Relaxed structures: SrInGeH

In SrInGeH, a fraction x of the Ge atoms was replaced by Sn. Every composition used one cell of 12 atoms with 3 of these sites, and the atoms and the lattice relaxed.

SrInGeH (P3m1), relaxed in r2SCAN (VASP):
{"group": "P3m1", "cell": {"a": 4.435, "c": 5.153}, "sites": [["Ge", "1b", "1/3", "2/3", 0.6025], ["H", "1c", "2/3", "1/3", 0.0901], ["In", "1c", "2/3", "1/3", 0.4659], ["Sr", "1a", 0, 0, 0.0027]]}

SrInGeH (P3m1), relaxed in PBEsol (GPAW):
{"group": "P3m1", "cell": {"a": 4.412, "c": 5.004}, "sites": [["Ge", "1c", "2/3", "1/3", 0.3923], ["H", "1b", "1/3", "2/3", 0.9207], ["In", "1b", "1/3", "2/3", 0.5335], ["Sr", "1a", 0, 0, 0.9923]]}

SrInGeH (P3m1), relaxed in AM05 (VASP):
{"group": "P3m1", "cell": {"a": 4.427, "c": 5.028}, "sites": [["Ge", "1c", "2/3", "1/3", 0.3928], ["H", "1b", "1/3", "2/3", 0.92], ["In", "1b", "1/3", "2/3", 0.5333], ["Sr", "1a", 0, 0, 0.9928]]}

SrInGeH (P3m1), relaxed in SCAN+rVV10 (VASP):
{"group": "P3m1", "cell": {"a": 4.413, "c": 5.083}, "sites": [["Ge", "1b", "1/3", "2/3", 0.6038], ["H", "1c", "2/3", "1/3", 0.0867], ["In", "1c", "2/3", "1/3", 0.4652], ["Sr", "1a", 0, 0, 0.0055]]}

Sr3In3SnGe2H3 (R3), relaxed in PBEsol (GPAW):
{"group": "R3", "cell": {"a": 7.764, "c": 15.132}, "sites": [["Ge", "3a", 0, 0, 0.1252], ["Ge", "3a", 0, 0, 0.797], ["H", "9b", 0.0136, 0.6778, 0.9737], ["In", "9b", 0.0172, 0.6814, 0.8461], ["Sn", "3a", 0, 0, 0.4696], ["Sr", "9b", 0.0044, 0.3265, 0.6625]]}

Sr3In3SnGe2H3 (R3), relaxed in AM05 (VASP):
{"group": "R3", "cell": {"a": 7.794, "c": 15.22}, "sites": [["Ge", "3a", 0, 0, 0.1252], ["Ge", "3a", 0, 0, 0.7972], ["H", "9b", 0.0144, 0.6784, 0.9734], ["In", "9b", 0.0176, 0.6816, 0.8461], ["Sn", "3a", 0, 0, 0.4701], ["Sr", "9b", 0.0047, 0.3262, 0.6627]]}

Sr3In3SnGe2H3 (R3), relaxed in SCAN+rVV10 (VASP):
{"group": "R3", "cell": {"a": 7.765, "c": 15.41}, "sites": [["Ge", "3a", 0, 0, 0.4649], ["Ge", "3a", 0, 0, 0.7933], ["H", "9b", 0.0142, 0.678, 0.6377], ["In", "9b", 0.0174, 0.6815, 0.5133], ["Sn", "3a", 0, 0, 0.1372], ["Sr", "9b", 0.0044, 0.3268, 0.3301]]}

Sr3In3Sn2GeH3 (R3), relaxed in PBEsol (GPAW):
{"group": "R3", "cell": {"a": 7.89, "c": 15.222}, "sites": [["Ge", "3a", 0, 0, 0.1242], ["H", "9b", 0.0018, 0.682, 0.3076], ["In", "9b", 0.0027, 0.6849, 0.1812], ["Sn", "3a", 0, 0, 0.464], ["Sn", "3a", 0, 0, 0.8028], ["Sr", "9b", 0.0129, 0.3377, 0.6604]]}

SrInSnH (P3m1), relaxed in r2SCAN (VASP):
{"group": "P3m1", "cell": {"a": 4.669, "c": 5.26}, "sites": [["H", "1c", "2/3", "1/3", 0.085], ["In", "1c", "2/3", "1/3", 0.4495], ["Sn", "1b", "1/3", "2/3", 0.6037], ["Sr", "1a", 0, 0, 0.0229]]}

SrInSnH (P3m1), relaxed in AM05 (VASP):
{"group": "P3m1", "cell": {"a": 4.652, "c": 5.13}, "sites": [["H", "1b", "1/3", "2/3", 0.0743], ["In", "1b", "1/3", "2/3", 0.4501], ["Sn", "1a", 0, 0, 0.609], ["Sr", "1c", "2/3", "1/3", 0.0278]]}

SrInSnH (P3m1), relaxed in SCAN+rVV10 (VASP):
{"group": "P3m1", "cell": {"a": 4.632, "c": 5.193}, "sites": [["H", "1c", "2/3", "1/3", 0.0816], ["In", "1c", "2/3", "1/3", 0.4486], ["Sn", "1b", "1/3", "2/3", 0.6065], ["Sr", "1a", 0, 0, 0.0246]]}
